Relaxed surfaces of ScWC2 (P63/mmc)

Miller indices refer to the conventional cell with roughly a = 3.0 Å, c = 10.9 Å. A slab's termination, or an adsorbate's site, needn't be the most stable one. Unless it was free, the lattice is the bulk crystal's, which may come from another functional.

A (11-28) slab with H added as an adsorbate (C72HSc36W36), relaxed in r2SCAN with the first 80 atoms held:
145
Lattice="10.7599 0 0 0 16.3303 0 0 0 23.1005" pbc="T T F"
C 0.717 0.996 6.239
C 6.097 0.996 6.239
C 0.952 4.659 6.199
C 6.332 4.659 6.199
C 4.663 9.161 6.239
C 10.043 9.161 6.239
C 4.428 12.825 6.199
C 9.807 12.825 6.199
Sc 0.087 7.05 6.288
Sc 5.467 7.05 6.288
Sc 5.293 15.215 6.288
Sc 10.673 15.215 6.288
W 1.621 2.896 6.468
W 7.001 2.896 6.468
W 3.758 11.061 6.468
W 9.138 11.061 6.468
C 3.464 3.298 7.077
C 8.844 3.298 7.077
C 1.916 11.464 7.077
C 7.296 11.464 7.077
Sc 2.628 5.721 7.318
Sc 8.008 5.721 7.318
C 1.827 7.809 7.273
C 7.207 7.809 7.273
Sc 2.752 13.887 7.318
Sc 8.132 13.887 7.318
C 3.553 15.975 7.273
C 8.933 15.975 7.273
W 4.501 1.589 7.406
W 9.881 1.589 7.406
W 0.879 9.754 7.406
W 6.259 9.754 7.406
C 4.461 6.599 8.218
C 9.841 6.599 8.218
C 0.918 14.765 8.218
C 6.298 14.765 8.218
W 1.796 0.391 8.283
W 7.176 0.391 8.283
C 0.851 2.466 8.3
C 6.231 2.466 8.3
Sc 5.343 4.556 8.309
Sc 10.723 4.556 8.309
W 3.584 8.557 8.283
W 8.964 8.557 8.283
C 4.529 10.631 8.3
C 9.909 10.631 8.3
Sc 0.037 12.721 8.309
Sc 5.417 12.721 8.309
C 3.575 1.208 9.259
C 8.955 1.208 9.259
Sc 2.669 3.353 9.341
Sc 8.049 3.353 9.341
C 1.773 5.436 9.343
C 7.153 5.436 9.343
W 0.861 7.398 9.282
W 6.24 7.398 9.282
C 1.805 9.374 9.259
C 7.185 9.374 9.259
Sc 2.711 11.519 9.341
Sc 8.091 11.519 9.341
C 3.607 13.601 9.343
C 8.987 13.601 9.343
W 4.519 15.563 9.282
W 9.899 15.563 9.282
C 0.927 0.047 10.221
C 6.307 0.047 10.221
C 4.453 8.212 10.221
C 9.833 8.212 10.221
Sc 0 2.151 10.3
Sc 5.38 2.151 10.3
W 3.578 6.234 10.3
W 8.958 6.234 10.3
Sc 0 10.316 10.3
Sc 5.38 10.316 10.3
W 1.802 14.399 10.3
W 7.182 14.399 10.3
C 4.453 4.255 10.379
C 9.833 4.255 10.379
C 0.927 12.421 10.379
C 6.307 12.421 10.379
Sc 2.711 0.949 11.259
Sc 8.09 0.949 11.257
C 1.807 3.091 11.339
C 7.187 3.093 11.342
W 0.86 5.065 11.318
W 6.242 5.066 11.32
C 1.771 7.025 11.252
C 7.153 7.028 11.258
Sc 2.676 9.106 11.252
Sc 8.048 9.105 11.252
C 3.576 11.257 11.347
W 4.517 13.231 11.322
W 9.897 13.235 11.319
C 3.607 15.194 11.258
C 8.985 15.198 11.255
C 8.971 11.251 11.351
C 4.53 1.834 12.301
C 9.907 1.834 12.299
W 3.586 3.904 12.317
W 8.965 3.908 12.32
Sc 5.343 7.908 12.295
Sc 10.721 7.897 12.289
C 0.845 10.034 12.342
C 6.231 9.994 12.302
W 1.811 12.076 12.337
W 7.169 12.077 12.326
Sc 0.038 16.082 12.279
Sc 5.415 16.076 12.289
C 4.467 5.862 12.38
C 9.841 5.866 12.384
C 0.916 14.037 12.366
C 6.294 14.031 12.379
W 0.879 2.713 13.195
W 6.258 2.714 13.195
W 4.502 10.872 13.19
W 9.845 10.866 13.176
C 1.828 4.647 13.326
C 7.208 4.655 13.331
Sc 2.636 6.726 13.275
Sc 8.007 6.742 13.283
C 3.551 12.824 13.34
C 8.919 12.822 13.346
Sc 2.749 14.914 13.281
Sc 8.119 14.917 13.274
C 1.917 1.004 13.523
C 7.296 1.002 13.524
C 3.478 9.133 13.503
C 8.852 9.174 13.511
W 3.758 1.404 14.133
W 9.138 1.401 14.129
W 1.645 9.511 14.099
W 7 9.578 14.127
Sc 0.091 5.42 14.316
Sc 5.469 5.415 14.314
Sc 5.29 13.582 14.313
Sc 10.646 13.628 14.275
C 4.665 3.303 14.364
C 10.039 3.299 14.358
C 0.963 7.754 14.399
C 6.341 7.811 14.41
C 0.837 11.519 14.385
C 6.099 11.471 14.361
C 4.429 15.971 14.402
C 9.813 15.963 14.388
H 0.979 12.02 15.372
